Relaxed structures: I4/mmm Cs2HgO2(101) on Pnma SrHfO3(010)

3 cells of Cs2HgO2(101) on 3 of SrHfO3(010), with [1-1-1] along [101]; the film is strained by +3.5% and −3.0% in the plane and −0.2% along its normal. The learned potential PET-MAD placed the film on the substrate, for up to three pairs of terminations. DFT then relaxed up to 6 Å on each side of the interface, with the rest of the substrate held and the rest of the film rigid, and the same atoms of each slab alone.

The interface (30 Cs, 30 Hf, 15 Hg, 120 O and 30 Sr atoms), relaxed in r2SCAN+rVV10:
225
Lattice="5.7614 5.779 0 -11.5228 5.779 0 0 0 53.76" pbc="T T F"
O -2.52 2.734 7.021
O -6.121 5.622 7.021
O -0.359 5.622 7.021
O 5.402 5.622 7.021
O -8.281 8.513 7.021
O -2.52 8.513 7.021
Sr -5.874 3.11 7.165
Sr -0.113 3.11 7.165
Sr -8.524 5.997 7.161
Sr -2.763 5.997 7.161
Sr 2.999 5.997 7.161
Sr -5.874 8.889 7.165
O 1.177 1.712 8.783
O -4.055 4.602 8.784
O 1.706 4.602 8.784
O -4.584 7.491 8.783
O 1.177 7.491 8.783
O -4.055 10.381 8.784
Hf 0.015 0.022 9.017
Hf -2.896 2.91 9.017
Hf 2.866 2.91 9.017
Hf -5.747 5.801 9.017
Hf 0.015 5.801 9.017
Hf -2.896 8.689 9.017
O -1.693 1.192 9.304
O -6.946 4.08 9.305
O -1.184 4.08 9.305
O -7.454 6.971 9.304
O -1.693 6.971 9.304
O -6.946 9.859 9.305
Sr -0.018 2.741 11.117
O -3.264 2.986 11.1
O 2.497 2.986 11.1
Sr -8.621 5.629 11.116
Sr -2.86 5.629 11.116
Sr 2.902 5.629 11.116
O -11.136 5.875 11.1
O -5.375 5.875 11.1
O 0.386 5.875 11.1
Sr -5.78 8.52 11.117
Sr -0.018 8.52 11.117
O -3.264 8.765 11.1
O -1.622 1.263 12.84
O -7.02 4.152 12.84
O -1.258 4.152 12.84
O -7.384 7.042 12.84
O -1.622 7.042 12.84
O -7.02 9.931 12.84
Hf 0 0 13.131
Hf -2.881 2.889 13.131
Hf 2.881 2.889 13.131
Hf -5.761 5.779 13.131
Hf 0 5.779 13.131
Hf -2.881 8.668 13.131
O 1.258 1.627 13.423
O -4.139 4.516 13.423
O 1.622 4.516 13.423
O -4.503 7.406 13.423
O 1.258 7.406 13.423
O -4.139 10.295 13.423
O -2.488 2.81 15.168
Sr -5.731 3.031 15.168
Sr 0.03 3.031 15.168
O -6.154 5.7 15.168
O -0.393 5.7 15.168
O 5.369 5.7 15.168
Sr -8.672 5.92 15.168
Sr -2.911 5.92 15.168
Sr 2.851 5.92 15.168
O -8.249 8.589 15.168
O -2.488 8.589 15.168
Sr -5.732 8.81 15.168
O 1.258 1.627 16.913
O -4.139 4.516 16.913
O 1.622 4.516 16.913
O -4.503 7.406 16.913
O 1.258 7.406 16.913
O -4.139 10.295 16.913
Hf 0 0 17.204
Hf -2.881 2.889 17.204
Hf 2.881 2.889 17.204
Hf -5.761 5.779 17.204
Hf 0 5.779 17.204
Hf -2.881 8.668 17.204
O -1.622 1.263 17.496
O -7.02 4.152 17.496
O -1.258 4.152 17.496
O -7.384 7.042 17.496
O -1.622 7.042 17.496
O -7.02 9.931 17.496
Sr -0.03 2.748 19.241
O -3.273 2.969 19.241
O 2.488 2.969 19.241
Sr -8.612 5.638 19.241
Sr -2.851 5.638 19.241
Sr 2.911 5.638 19.241
O -11.13 5.858 19.241
O -5.369 5.858 19.241
O 0.393 5.858 19.241
Sr -5.791 8.527 19.241
Sr -0.03 8.527 19.241
O -3.273 8.748 19.241
O -7.386 7.046 20.94
O -1.642 1.256 21.004
O -7.006 4.139 20.968
O -6.999 9.923 21.014
O -1.241 4.131 21.056
O -1.64 7.009 21.052
Hf -5.752 5.768 21.238
Hf -8.645 8.655 21.248
Hf -0.009 0.007 21.295
Hf -2.911 2.883 21.282
Hf 0.039 5.749 21.278
Hf -2.882 8.651 21.276
O 1.706 4.564 21.534
O -4.531 7.424 21.548
O 1.201 7.46 21.488
O -4.143 10.31 21.521
O 1.249 1.658 21.607
O -4.114 4.563 21.58
O -2.632 2.746 23.331
O -6.263 5.771 23.261
O -0.197 5.792 23.317
O -8.199 8.641 23.312
O -2.574 8.742 23.305
Sr -5.648 8.811 23.316
Sr -8.778 5.75 23.364
O 5.448 5.762 23.37
Sr -2.797 5.851 23.381
Sr 2.885 5.871 23.407
Sr -0.038 8.636 23.372
Sr -0.05 2.878 23.496
O -4.296 7.185 24.952
O -4.346 10.117 25.03
O -4.421 4.311 25.074
O 1.454 4.306 25.139
Hf -5.809 5.822 25.123
O -9.97 7.209 25.242
Hf -8.542 8.695 25.207
O -1.524 4.417 25.27
O 1.48 7.192 25.281
O -1.367 7.32 25.322
Hf -2.896 2.912 25.351
Hf -0.016 5.796 25.352
Hf -2.917 8.675 25.38
Hf 0.019 0.022 25.488
O -1.372 1.538 25.512
O -7.259 4.433 25.59
O 4.232 4.435 25.69
O -7.069 7.34 25.672
O -3.18 8.495 27.489
Cs -5.868 2.948 27.564
O -3.034 3.06 27.605
O -11.19 5.633 27.598
O -0.073 5.685 27.573
Cs 2.76 5.999 27.647
Hg -1.628 4.443 27.709
Cs -8.331 5.967 27.674
Hg -4.322 6.979 28.117
Hg -6.368 9.776 28.315
O -5.39 5.588 29.009
O -7.802 8.726 29.222
Cs 0.867 2.256 29.313
Cs -2.803 9.406 30.21
Cs -0.135 6.131 30.352
Cs -4.061 3.83 30.711
Cs -6.628 7.048 31.225
Cs 3.285 4.929 31.424
O 0.463 3.984 32.115
O -9.161 5.915 32.121
O -1.447 7.858 32.201
Hg -1.044 2.858 32.714
Hg -2.964 6.711 32.714
Hg -4.885 10.564 32.714
O -2.526 1.674 33.288
O -4.446 5.527 33.288
O -6.367 9.379 33.288
Cs -7.123 4.405 34.094
Cs 0.559 6.331 34.094
Cs -9.043 8.258 34.094
Cs -3.458 3.863 35.496
Cs 4.224 5.789 35.496
Cs -5.378 7.716 35.496
O 1.548 4.666 36.307
O -8.055 6.592 36.307
O -0.373 8.519 36.307
Hg 0.059 3.49 36.882
Hg -9.543 5.417 36.882
Hg -1.861 7.343 36.882
O -1.423 2.306 37.457
O -3.344 6.159 37.457
O -5.264 10.011 37.457
Cs -6.02 5.037 38.263
Cs 1.662 6.963 38.263
Cs -7.94 8.89 38.263
Cs -0.435 0.642 39.665
Cs -2.355 4.495 39.665
Cs -4.275 8.348 39.665
O -5.032 3.372 40.475
O 2.65 5.298 40.475
O -6.952 7.224 40.475
Hg 1.161 4.122 41.051
Hg -8.441 6.049 41.051
Hg -0.759 7.975 41.051
O -0.321 2.938 41.626
O -2.241 6.79 41.626
O -4.162 10.643 41.626
Cs -2.906 1.756 42.548
Cs -4.826 5.609 42.548
Cs -6.747 9.462 42.548
Cs 0.829 1.27 43.825
Cs -1.091 5.123 43.825
Cs -3.011 8.975 43.825
O -3.584 3.816 45.025
O 4.098 5.743 45.025
O -5.504 7.669 45.025
Hg -5.254 2.784 45.349
Hg 2.428 4.71 45.349
Hg -7.174 6.637 45.349
O 0.79 3.676 45.582
O -8.813 5.602 45.582
O -1.131 7.528 45.582
Cs -1.492 2.462 46.639
Cs -3.412 6.314 46.639
Cs -5.333 10.167 46.639

The strained slab of I4/mmm Cs2HgO2(101) alone (30 Cs, 15 Hg and 30 O atoms), relaxed in r2SCAN+rVV10:
75
Lattice="5.7614 5.779 0 -11.5228 5.779 0 0 0 33.6" pbc="T T F"
Cs 1.702 4.518 7.138
Cs -7.9 6.445 7.136
Cs -0.218 8.37 7.138
O -0.597 3.287 8.15
O -10.199 5.215 8.148
O -2.518 7.14 8.149
Hg -2.234 2.251 8.396
Hg -4.156 6.104 8.395
Hg -6.075 9.959 8.395
O -5.827 5.07 8.708
O 1.857 6.995 8.709
O -7.746 8.923 8.71
Cs 1.279 1.827 9.902
Cs -0.643 5.679 9.901
Cs -2.564 9.532 9.9
Cs -4.596 3.303 11.162
Cs 3.087 5.229 11.16
Cs -6.515 7.156 11.161
O 0.53 4 12.106
O -9.072 5.926 12.105
O -1.39 7.853 12.105
Hg -1.021 2.9 12.614
Hg -2.942 6.753 12.614
Hg -4.862 10.605 12.614
O -2.504 1.716 13.189
O -4.424 5.568 13.189
O -6.345 9.421 13.189
Cs 2.502 2.52 13.995
Cs -7.1 4.447 13.995
Cs 0.582 6.373 13.995
Cs -3.435 3.905 15.397
Cs 4.247 5.831 15.397
Cs -5.356 7.757 15.397
O 1.57 4.708 16.207
O -8.032 6.634 16.207
O -0.35 8.56 16.207
Hg 0.081 3.532 16.783
Hg -9.521 5.458 16.783
Hg -1.839 7.385 16.783
O -1.401 2.348 17.357
O -3.322 6.2 17.357
O -5.242 10.053 17.357
Cs -5.998 5.079 18.163
Cs 1.684 7.005 18.163
Cs -7.918 8.931 18.163
Cs -0.412 0.684 19.565
Cs -2.333 4.537 19.565
Cs -4.253 8.389 19.565
O -5.009 3.413 20.376
O 2.673 5.34 20.376
O -6.93 7.266 20.376
Hg 1.184 4.164 20.951
Hg -8.418 6.09 20.951
Hg -0.737 8.017 20.951
O -0.299 2.979 21.526
O -2.219 6.832 21.526
O -4.139 10.685 21.526
Cs -2.883 1.798 22.449
Cs -4.804 5.651 22.449
Cs -6.724 9.503 22.449
Cs 0.852 1.312 23.726
Cs -1.069 5.164 23.726
Cs -2.989 9.017 23.726
O -3.561 3.858 24.925
O 4.121 5.784 24.925
O -5.482 7.711 24.925
Hg -5.231 2.826 25.249
Hg 2.45 4.752 25.249
Hg -7.152 6.678 25.249
O 0.812 3.717 25.482
O -8.79 5.644 25.482
O -1.108 7.57 25.482
Cs -1.469 2.503 26.539
Cs -3.39 6.356 26.539
Cs -5.31 10.209 26.539

The interface (30 Cs, 30 Hf, 15 Hg, 120 O and 30 Sr atoms), relaxed in r2SCAN+rVV10:
225
Lattice="5.7614 5.779 0 -11.5228 5.779 0 0 0 53.76" pbc="T T F"
O -1.528 1.351 6.871
O -7.109 4.239 6.864
O -1.347 4.239 6.864
O -7.289 7.13 6.871
O -1.528 7.13 6.871
O -7.109 10.018 6.864
Hf -2.824 2.899 7.12
Hf -5.817 5.787 7.12
Hf -0.056 5.787 7.12
Hf 5.706 5.787 7.12
Hf -8.586 8.678 7.12
Hf -2.824 8.678 7.12
O 1.383 1.493 7.301
O -4.259 4.384 7.302
O 1.502 4.384 7.302
O -4.378 7.272 7.301
O 1.383 7.272 7.301
O -4.259 10.163 7.302
Sr -5.717 2.965 8.93
Sr 0.044 2.965 8.93
Sr -8.687 5.855 8.934
Sr -2.925 5.855 8.934
Sr 2.836 5.855 8.934
Sr -5.717 8.744 8.93
O -2.511 2.837 9.059
O -6.127 5.722 9.059
O -0.365 5.722 9.059
O 5.396 5.722 9.059
O -8.272 8.616 9.059
O -2.511 8.616 9.059
O 1.238 1.646 10.8
O -4.118 4.537 10.803
O 1.643 4.537 10.803
O -4.523 7.425 10.8
O 1.238 7.425 10.8
O -4.118 10.316 10.803
Hf -2.892 2.878 11.105
Hf 2.87 2.878 11.105
Hf -5.754 5.767 11.106
Hf 0.008 5.767 11.106
Hf -2.892 8.657 11.105
Hf -5.754 11.546 11.106
O -1.622 1.263 11.383
O -7.02 4.152 11.383
O -1.258 4.152 11.383
O -7.384 7.042 11.383
O -1.622 7.042 11.383
O -7.02 9.931 11.383
Sr -0.03 2.748 13.129
O -3.273 2.969 13.129
O 2.488 2.969 13.129
Sr -8.612 5.638 13.129
Sr -2.851 5.638 13.129
Sr 2.911 5.638 13.129
O -11.13 5.858 13.129
O -5.369 5.858 13.129
O 0.393 5.858 13.129
Sr -5.791 8.527 13.129
Sr -0.03 8.527 13.129
O -3.273 8.748 13.129
O -1.622 1.263 14.874
O -7.02 4.152 14.874
O -1.258 4.152 14.874
O -7.384 7.042 14.874
O -1.622 7.042 14.874
O -7.02 9.931 14.874
Hf 0 0 15.165
Hf -2.881 2.889 15.165
Hf 2.881 2.889 15.165
Hf -5.761 5.779 15.165
Hf 0 5.779 15.165
Hf -2.881 8.668 15.165
O 1.258 1.627 15.457
O -4.139 4.516 15.457
O 1.622 4.516 15.457
O -4.503 7.406 15.457
O 1.258 7.406 15.457
O -4.139 10.295 15.457
O -2.488 2.81 17.202
Sr -5.731 3.031 17.202
Sr 0.03 3.031 17.202
O -6.154 5.7 17.202
O -0.393 5.7 17.202
O 5.369 5.7 17.202
Sr -8.672 5.92 17.202
Sr -2.911 5.92 17.202
Sr 2.851 5.92 17.202
O -8.249 8.589 17.202
O -2.488 8.589 17.202
Sr -5.732 8.81 17.202
O 1.258 1.627 18.947
O -4.139 4.516 18.947
O 1.622 4.516 18.947
O -4.503 7.406 18.947
O 1.258 7.406 18.947
O -4.139 10.295 18.947
Hf 0 0 19.238
Hf -2.881 2.889 19.238
Hf 2.881 2.889 19.238
Hf -5.761 5.779 19.238
Hf 0 5.779 19.238
Hf -2.881 8.668 19.238
O -1.622 1.263 19.53
O -7.02 4.152 19.53
O -1.258 4.152 19.53
O -7.384 7.042 19.53
O -1.622 7.042 19.53
O -7.02 9.931 19.53
Sr -2.89 5.641 21.246
Sr 2.936 5.613 21.248
Sr -0.009 2.757 21.262
O -3.254 2.968 21.269
O 2.519 2.955 21.299
Sr -8.619 5.641 21.253
O -5.425 5.799 21.265
O -11.131 5.912 21.29
O 0.422 5.892 21.275
Sr -5.819 8.477 21.258
Sr -0.007 8.54 21.261
O -3.304 8.768 21.261
O -1.678 1.228 23.032
O -1.191 4.147 23.019
O -6.953 9.898 23.048
O -6.997 4.053 23.083
O -7.448 6.953 23.071
O -1.672 7.017 23.066
Hf -2.867 2.967 23.321
Hf -5.786 5.727 23.349
Hf 0.027 5.806 23.328
Hf -2.938 8.682 23.296
Hf 0.032 0.078 23.362
O -4.625 7.458 23.448
Hf -8.61 8.662 23.391
O -4.016 4.64 23.451
O 1.694 4.58 23.639
O 1.231 7.495 23.635
O -4.08 10.39 23.599
O 1.195 1.736 23.692
Sr 2.961 6.13 25.035
Sr -2.813 5.936 25.094
Sr -5.699 8.936 25.069
O -2.427 2.855 25.338
O -0.392 5.75 25.328
O -2.82 8.433 25.344
Sr 0.057 3.238 25.416
O -6.015 5.51 25.361
O 5.347 5.609 25.363
Sr -8.571 5.965 25.407
O -8.113 8.495 25.369
Sr -0.382 8.596 25.378
Cs 3.64 4.397 27.72
Cs -3.585 3.317 27.797
Cs -5.773 6.635 27.819
O 0.918 3.248 27.94
O -0.381 8.089 27.891
O -8.468 5.613 27.971
Hg -1.914 6.958 28.413
Hg -4.208 10.27 28.561
Hg -0.521 2.151 28.691
O -3.315 5.796 29.186
O -5.705 9.183 29.266
O -2.112 1.216 29.408
Cs 1.055 5.833 29.947
Cs -8.624 7.683 30.116
Cs -6.56 4.027 30.191
Cs -4.633 7.38 31.426
Cs -2.733 3.516 31.474
Cs 4.871 5.322 31.495
O 2.269 4.207 32.261
O -7.317 6.144 32.301
O 0.358 8.064 32.269
Hg 0.759 3.101 32.856
Hg -8.843 5.027 32.856
Hg -1.162 6.954 32.856
O -0.724 1.917 33.431
O -2.644 5.769 33.431
O -4.564 9.622 33.431
Cs -5.32 4.648 34.237
Cs 2.362 6.574 34.237
Cs -7.241 8.501 34.237
Cs -1.655 4.106 35.639
Cs -11.257 6.032 35.639
Cs -3.576 7.958 35.639
O -4.332 2.982 36.449
O 3.35 4.909 36.449
O -6.252 6.835 36.449
Hg 1.861 3.733 37.025
Hg -7.741 5.659 37.025
Hg -0.059 7.586 37.025
O 0.379 2.549 37.599
O -1.541 6.401 37.599
O -3.462 10.254 37.599
Cs -2.297 1.427 38.406
Cs -4.218 5.28 38.406
Cs -6.138 9.132 38.406
Cs -0.552 4.738 39.807
Cs -10.155 6.664 39.807
Cs -2.473 8.59 39.807
O -3.229 3.614 40.618
O 4.453 5.541 40.618
O -5.15 7.467 40.618
Hg -4.718 2.439 41.193
Hg 2.964 4.365 41.193
Hg -6.638 6.291 41.193
O 1.482 3.18 41.768
O -8.121 5.107 41.768
O -0.439 7.033 41.768
Cs -1.103 1.999 42.691
Cs -3.024 5.852 42.691
Cs -4.944 9.704 42.691
Cs 0.711 5.365 43.968
Cs -8.891 7.292 43.968
Cs -1.209 9.218 43.968
O 0.139 0.206 45.167
O -1.781 4.059 45.167
O -3.702 7.912 45.167
Hg -3.451 3.027 45.491
Hg 4.231 4.953 45.491
Hg -5.372 6.879 45.491
O 2.592 3.918 45.724
O -7.01 5.845 45.724
O 0.672 7.771 45.724
Cs 0.311 2.704 46.782
Cs -1.61 6.557 46.782
Cs -3.53 10.41 46.782
